Relaxed surfaces of SmMnSbO (P4/nmm)

Miller indices refer to the conventional cell with roughly a = 4.2 Å, c = 9.7 Å. A slab's termination, or an adsorbate's site, needn't be the most stable one. Unless it was free, the lattice is the bulk crystal's, which may come from another functional.

A (102) slab (8 Mn, 8 O, 8 Sb and 8 Sm atoms), relaxed in r2SCAN:
32
Lattice="4.1351 0 0 0 12.6006 0 0 0 26.3793" pbc="T T F"
Mn 1.034 10.545 7.819
Sb 1.034 7.847 7.922
O 1.034 4.135 7.962
Sm 3.101 4.96 8.603
Sb 3.101 12.008 8.617
Sm 1.034 2.057 8.822
Mn 3.101 9.22 9.077
O 3.101 2.864 9.465
Mn 1.034 7.879 10.653
O 1.034 1.583 11.029
Sb 1.034 5.208 11.287
Sm 1.034 11.97 11.692
Sm 3.101 2.382 11.76
Sb 3.101 9.207 11.838
O 3.101 0.185 12.435
Mn 3.101 6.57 12.399
O 1.034 11.446 13.943
Mn 1.034 5.06 13.982
Sb 1.034 2.423 14.543
Sm 1.034 9.248 14.618
Sm 3.101 12.261 14.686
Sb 3.101 6.423 15.095
O 3.101 10.049 15.35
Mn 3.101 3.752 15.729
O 1.034 8.769 16.914
Mn 1.034 2.411 17.305
Sm 3.101 9.575 17.557
Sm 1.034 6.672 17.777
Sb 1.034 12.224 17.764
O 3.101 7.497 18.417
Sb 3.101 3.784 18.459
Mn 3.101 1.087 18.563

A (001) slab (4 Mn, 4 O, 4 Sb and 4 Sm atoms, net moment 0.7 μB), relaxed in r2SCAN with the first 8 atoms held:
16
Lattice="4.1351 0 0 0 4.1351 0 0 0 32.5539" pbc="T T F"
Sb 3.101 3.101 11.806
Mn 3.101 1.034 13.562
Mn 1.034 3.101 13.562
Sb 1.034 1.034 15.317
Sm 3.101 3.101 17.237
O 3.101 1.034 18.315
O 1.034 3.101 18.315
Sm 1.034 1.034 19.393
Sm 3.101 3.101 7.955
O 3.101 1.034 8.879
O 1.034 3.101 8.882
Sm 1.034 1.034 10.073
Sb 3.101 3.101 21.289
Mn 3.101 1.034 23.091
Mn 1.034 3.101 23.091
Sb 1.034 1.034 24.901

A (101) slab (6 Mn, 6 O, 6 Sb and 6 Sm atoms), relaxed in r2SCAN:
24
Lattice="4.1351 0 0 0 10.3671 0 0 0 26.3402" pbc="T T F"
Sb 1.034 6.316 7.496
Mn 3.101 7.746 8.24
O 1.034 2.972 8.654
Sm 3.101 3.995 8.98
Mn 1.034 7.334 10.04
Sm 1.034 1.292 10.081
O 3.101 2.238 10.472
Sb 3.101 9.041 10.689
Sb 1.034 5.046 11.578
Mn 3.101 6.726 12.151
O 1.034 1.527 12.337
Sm 3.101 2.529 12.756
Sm 1.034 9.956 13.585
O 3.101 0.592 14.005
Mn 1.034 5.76 14.19
Sb 3.101 7.44 14.764
Sb 1.034 3.444 15.652
O 1.034 10.248 15.869
Sm 3.101 0.827 16.26
Mn 3.101 5.151 16.301
Sm 1.034 8.49 17.361
O 3.101 9.514 17.687
Mn 1.034 4.74 18.101
Sb 3.101 6.169 18.846
